Relaxed point defects in ZnGeP2 (I-42d)

Each is one defect in a periodic cell, named by the atoms that it adds and removes. Nearby atoms may have rearranged, and its site needn't be the most stable one. Unless it was free, the lattice is the bulk crystal's, which may come from another functional.

Sb in place of one P atom (Ge12P23SbZn12, charge +2), loosely relaxed in r2SCAN:
48
Lattice="2.7233 -8.1698 -5.3642 2.7233 8.1698 -5.3642 8.1698 -2.7233 5.3642" pbc="T T T"
Zn 5.478 -2.681 -8.116
Ge 8.337 -0.105 -7.879
Zn 5.231 2.918 -7.783
P 4.007 -4.019 -6.875
P 6.807 -1.401 -6.661
P 4.067 1.286 -6.649
Ge 5.53 -5.362 -5.872
Zn 8.343 -2.674 -5.453
Zn 2.722 2.724 -5.352
Ge 5.472 -0.02 -5.343
Ge 10.931 -0.003 -5.257
Ge 5.438 5.512 -5.285
P 4.083 -1.386 -4.076
P 6.853 1.337 -4.058
P 12.237 -4.058 -4.024
P 9.562 -1.375 -3.952
P 4.113 4.087 -4.033
Sb 4.357 -6.418 -3.836
P 6.356 -4.521 -3.845
Zn 2.697 -0.02 -2.771
Ge 5.523 2.723 -2.787
Zn 8.197 -5.536 -2.68
Ge 5.331 -2.73 -2.669
Ge 10.893 -2.749 -2.655
Zn 8.168 -0.002 -2.654
P 4.172 1.332 -1.534
P 9.522 -9.429 -1.351
P 9.49 -4.087 -1.372
P 6.78 -1.419 -1.387
P 6.841 4.018 -1.361
P 1.399 -1.345 -1.33
P 9.561 1.381 -1.346
P 6.887 -6.85 -1.226
P 4.052 -4.011 -1.216
Zn 10.713 5.35 -0.2
Zn 5.436 -0.011 -0.05
Zn 10.859 -5.457 -0.026
Zn 5.479 -5.438 0.016
Ge 8.141 -2.733 -0.03
Ge 8.207 2.705 -0.018
P 9.486 -1.37 1.298
P 6.805 1.367 1.257
P 9.514 -6.753 1.395
P 6.828 -4.063 1.352
P 4.126 -1.35 1.37
Ge 8.131 0.006 2.579
Ge 8.162 -5.402 2.697
Zn 5.475 -2.721 2.695

Sb in place of one P atom (Ge12P23SbZn12, charge -2), relaxed in r2SCAN:
48
Lattice="2.7233 -8.1698 -5.3642 2.7233 8.1698 -5.3642 8.1698 -2.7233 5.3642" pbc="T T T"
Zn 5.463 -2.647 -8.156
Ge 8.277 -0.099 -7.966
Zn 5.347 2.848 -7.947
P 4.161 -4.063 -6.834
P 6.791 -1.357 -6.679
P 4.016 1.381 -6.689
Ge 5.512 -5.347 -5.454
Zn 2.849 -2.664 -5.515
Ge 5.464 0.075 -5.378
Zn 8.186 -2.687 -5.327
Sb 3.979 -6.881 -4.066
P 12.085 -4.126 -4.063
P 4.119 -1.305 -4.058
P 4.083 4.1 -4.081
P 6.807 -4.043 -3.989
P 9.545 -1.282 -4.006
P 6.805 1.414 -4
Ge 5.44 -2.669 -2.708
Ge 10.864 -2.69 -2.724
Zn 2.712 0.039 -2.693
Ge 5.432 2.769 -2.7
Zn 8.207 5.314 -2.679
Zn 8.205 0.085 -2.61
Zn 8.072 -5.409 -2.528
P 1.373 -1.445 -1.462
P 9.494 -9.532 -1.391
P 4.111 1.409 -1.364
P 4.102 -4.022 -1.337
P 9.524 -4.007 -1.34
P 6.809 -1.34 -1.335
P 9.495 1.548 -1.321
P 6.768 4.061 -1.295
P 6.781 -6.859 -1.234
Zn 10.703 5.194 -0.219
Zn 10.793 0.071 -0.055
Ge 8.247 -8.163 0.005
Zn 5.445 -5.402 0.03
Ge 2.716 -2.706 -0.022
Ge 8.172 -2.693 0.023
Zn 5.407 -0.013 0.034
Ge 7.967 2.581 0.088
P 9.719 -6.789 1.151
P 6.915 -4.115 1.334
P 9.503 -1.312 1.344
P 4.105 -1.457 1.366
P 6.602 1.337 1.534
Ge 8.274 -5.612 2.542
Ge 8.122 0.018 2.686

Sb in place of one P atom (Ge32P63SbZn32), relaxed in r2SCAN:
128
Lattice="0 -10.893 -10.7285 -10.893 0 -10.7285 10.893 0 -10.7285" pbc="T T T"
P -1.397 -9.568 -28.12
Zn 2.732 -8.183 -26.82
P -4.095 -9.532 -25.487
P 1.342 -9.533 -25.475
P -1.335 -6.804 -25.482
Ge -5.421 -8.171 -24.157
Ge -0.001 -8.17 -24.138
P -6.78 -9.49 -22.827
P -1.361 -9.51 -22.796
P 4.089 -9.508 -22.796
P -4.077 -6.827 -22.801
P 1.362 -6.829 -22.799
P -1.36 -4.064 -22.796
Zn -5.453 -10.881 -21.456
Ge -2.722 -8.168 -21.455
Ge 2.726 -8.167 -21.456
Zn 0.001 -5.446 -21.459
Ge 2.725 -2.721 -21.451
Ge -2.744 -2.749 -21.448
Sb -9.615 -9.531 -20.116
P -4.062 -9.53 -20.114
P 1.384 -9.527 -20.115
P 6.831 -9.529 -20.116
P -6.795 -6.774 -20.124
P -1.384 -6.805 -20.114
P 4.065 -6.803 -20.117
P -4.074 -4.094 -20.107
P 1.384 -4.084 -20.117
P -1.414 -1.4 -20.114
Ge 2.727 -10.889 -18.776
Zn -5.453 -8.178 -18.779
Zn 0.001 -8.164 -18.776
Zn 5.451 -8.163 -18.779
Ge -2.729 -5.45 -18.771
Ge 2.725 -5.443 -18.775
Zn 0.006 -2.726 -18.774
Zn 5.462 -2.737 -18.766
Ge 2.802 -0.1 -18.681
Zn 10.749 -8.034 -18.63
P -6.779 -9.573 -17.404
P -1.361 -9.549 -17.434
P 4.089 -9.547 -17.437
P -9.526 -6.768 -17.401
P -4.091 -6.793 -17.432
P 1.363 -6.781 -17.434
P 6.812 -6.778 -17.441
P -6.814 -4.108 -17.427
P -1.367 -4.105 -17.437
P 4.088 -4.106 -17.428
P 1.369 -1.392 -17.387
P -4.09 -1.346 -17.438
Ge -5.42 -10.89 -16.072
Ge 0.003 -10.888 -16.094
Ge 5.452 -10.889 -16.096
Zn -2.719 -8.166 -16.094
Zn 2.729 -8.162 -16.098
Zn 8.156 -8.156 -16.083
Ge -10.885 -5.43 -16.08
Ge -5.444 -5.445 -16.091
Ge 0 -5.439 -16.096
Ge 5.454 -5.444 -16.094
Zn -2.722 -2.72 -16.094
Zn 2.738 -2.745 -16.064
Ge 0.01 -0.008 -16.085
P 1.341 -9.522 -14.756
P -6.781 -6.812 -14.751
P -1.341 -6.799 -14.756
P 4.119 -6.807 -14.757
P -9.546 -4.084 -14.751
P 1.334 -4.084 -14.751
P 6.794 -4.082 -14.752
P -4.094 -9.527 -14.744
P -4.108 -4.079 -14.749
P -6.785 -1.351 -14.749
P -1.337 -1.364 -14.746
P 4.117 -1.36 -14.746
Zn 2.726 -10.875 -13.413
Ge -5.438 -8.168 -13.406
Ge 0.006 -8.156 -13.419
Zn -8.167 -5.45 -13.415
Zn -2.722 -5.439 -13.412
Zn 2.738 -5.424 -13.444
Zn 8.176 -5.444 -13.413
Ge -10.883 -2.74 -13.421
Ge -5.449 -2.717 -13.408
Ge 0.003 -2.726 -13.406
Ge 5.453 -2.721 -13.408
Zn -2.72 0.001 -13.413
Zn 2.729 0 -13.41
Zn 8.159 -0.011 -13.427
P -1.398 -9.488 -12.111
P -4.086 -6.818 -12.065
P 1.369 -6.778 -12.115
P -6.815 -4.06 -12.074
P -1.364 -4.059 -12.064
P 4.089 -4.062 -12.075
P -9.528 -1.399 -12.096
P -4.089 -1.372 -12.07
P 1.365 -1.383 -12.067
P 6.813 -1.387 -12.064
Zn 10.743 -0.133 -10.874
Ge 2.801 -8.072 -10.823
Ge -2.727 -8.163 -10.727
Zn -5.451 -5.435 -10.732
Zn 0.008 -5.441 -10.733
Zn 5.464 -5.43 -10.74
Ge -2.727 -2.715 -10.729
Ge 2.726 -2.727 -10.729
Zn 0.004 0.001 -10.729
Zn 5.45 0.001 -10.73
P -1.41 -6.771 -9.387
P -4.073 -4.07 -9.392
P 1.384 -4.084 -9.384
P -6.792 -1.394 -9.381
P -1.382 -1.36 -9.387
P 4.065 -1.362 -9.388
Ge -2.741 -5.418 -8.055
Ge 2.726 -5.448 -8.051
Zn 0.005 -2.718 -8.047
Zn 5.438 -2.728 -8.046
Ge -2.722 0.001 -8.045
Ge 8.164 -0.002 -8.047
P -1.356 -4.104 -6.707
P -4.078 -1.342 -6.7
P 1.366 -1.335 -6.705
Zn -2.712 -2.723 -5.367
Zn 2.727 -2.715 -5.362
P -1.33 -1.364 -4.022

Sb in place of one P atom (Ge32P63SbZn32, charge +1, atomic moments summing to 0.6 μB), relaxed in r2SCAN:
128
Lattice="0 -10.893 -10.7285 -10.893 0 -10.7285 10.893 0 -10.7285" pbc="T T T"
P -1.401 -9.566 -28.112
Zn 2.734 -8.182 -26.815
P -4.09 -9.533 -25.486
P 1.345 -9.534 -25.47
P -1.334 -6.803 -25.477
Ge -5.416 -8.169 -24.164
Zn -2.717 -10.89 -24.139
Zn 2.733 -10.892 -24.135
Ge 0.003 -8.169 -24.138
Zn -2.713 -5.445 -24.14
P -6.77 -9.495 -22.829
P -1.357 -9.511 -22.793
P 4.093 -9.507 -22.793
P -4.075 -6.826 -22.797
P 1.364 -6.827 -22.795
P -1.351 -4.067 -22.793
Zn -5.448 -10.883 -21.455
Zn 0.007 -10.89 -21.456
Zn 5.45 -10.89 -21.456
Ge -2.718 -8.169 -21.457
Ge 2.729 -8.165 -21.458
Zn 0.007 -5.447 -21.455
Ge -2.739 -2.748 -21.46
Sb -9.612 -9.515 -20.107
P -4.061 -9.53 -20.112
P 1.386 -9.524 -20.114
P 6.831 -9.525 -20.114
P -6.798 -6.787 -20.12
P -1.38 -6.806 -20.112
P 4.069 -6.803 -20.115
P -4.073 -4.088 -20.101
P 1.386 -4.081 -20.113
P -1.406 -1.399 -20.102
Ge -2.717 -10.892 -18.777
Ge 2.729 -10.886 -18.78
Ge 8.162 -10.891 -18.777
Zn -5.448 -8.181 -18.776
Zn 0.005 -8.163 -18.776
Zn 5.453 -8.16 -18.778
Ge -2.726 -5.451 -18.774
Ge 2.729 -5.444 -18.778
Zn 0.011 -2.729 -18.767
Zn 5.461 -2.732 -18.765
Ge 2.805 -0.099 -18.69
Zn 10.739 -8.03 -18.625
P -6.779 -9.571 -17.398
P -1.359 -9.546 -17.433
P 4.091 -9.544 -17.436
P -9.523 -6.769 -17.396
P -4.088 -6.793 -17.43
P 1.368 -6.782 -17.432
P 6.813 -6.775 -17.438
P -6.817 -4.108 -17.426
P -1.369 -4.103 -17.432
P 4.086 -4.103 -17.427
P 1.376 -1.392 -17.383
P -4.086 -1.346 -17.433
Ge 0.007 -10.887 -16.103
Ge 5.452 -10.886 -16.1
Zn -2.718 -8.167 -16.095
Zn 2.733 -8.161 -16.099
Zn 8.154 -8.15 -16.08
Ge -5.444 -5.445 -16.094
Ge 0.002 -5.439 -16.101
Ge 5.454 -5.441 -16.099
Zn -2.72 -2.718 -16.091
Zn 2.744 -2.744 -16.059
Ge 0.013 -0.008 -16.086
P 1.347 -9.524 -14.756
P -1.344 -6.795 -14.759
P 4.12 -6.805 -14.754
P 1.336 -4.085 -14.75
P -6.782 -1.35 -14.75
P -4.091 -9.527 -14.74
P -6.781 -6.809 -14.747
P -9.541 -4.081 -14.746
P -4.105 -4.08 -14.749
P 6.8 -4.085 -14.749
P -1.335 -1.361 -14.742
P 4.12 -1.36 -14.737
Zn 2.73 -10.876 -13.417
Ge -5.437 -8.167 -13.407
Ge 0.007 -8.153 -13.435
Zn -8.165 -5.448 -13.412
Zn -2.719 -5.436 -13.411
Zn 2.742 -5.421 -13.446
Ge -10.883 -2.735 -13.423
Ge -5.446 -2.716 -13.412
Ge 0.006 -2.725 -13.408
Ge 5.46 -2.724 -13.41
P -1.389 -9.483 -12.106
P -4.087 -6.813 -12.065
P 1.363 -6.773 -12.119
P -6.809 -4.06 -12.074
P -1.36 -4.059 -12.062
P 4.094 -4.064 -12.069
P -9.524 -1.392 -12.088
P -4.087 -1.371 -12.068
P 1.367 -1.381 -12.065
P 6.814 -1.382 -12.059
Ge 2.804 -8.071 -10.853
Zn 10.738 -0.133 -10.876
Ge -2.73 -8.159 -10.73
Zn -5.449 -5.433 -10.73
Zn 0.006 -5.44 -10.731
Zn 5.466 -5.434 -10.739
Ge -8.164 -2.724 -10.725
Ge -2.725 -2.714 -10.731
Ge 2.727 -2.726 -10.731
P -1.412 -6.768 -9.383
P -4.075 -4.063 -9.388
P 1.383 -4.082 -9.384
P -6.792 -1.394 -9.382
P -1.379 -1.36 -9.385
P 4.067 -1.362 -9.387
Ge -2.744 -5.412 -8.057
Ge 2.723 -5.448 -8.058
Zn 0.007 -2.716 -8.047
Zn 5.437 -2.724 -8.043
P -1.355 -4.101 -6.705
P -4.073 -1.343 -6.699
P 1.371 -1.336 -6.706
Ge 0.007 -5.427 -5.351
Zn -2.71 -2.722 -5.366
Zn 2.728 -2.714 -5.363
Ge -5.418 -0.002 -5.345
P -1.327 -1.359 -4.021
Zn -2.73 -0.011 -2.699
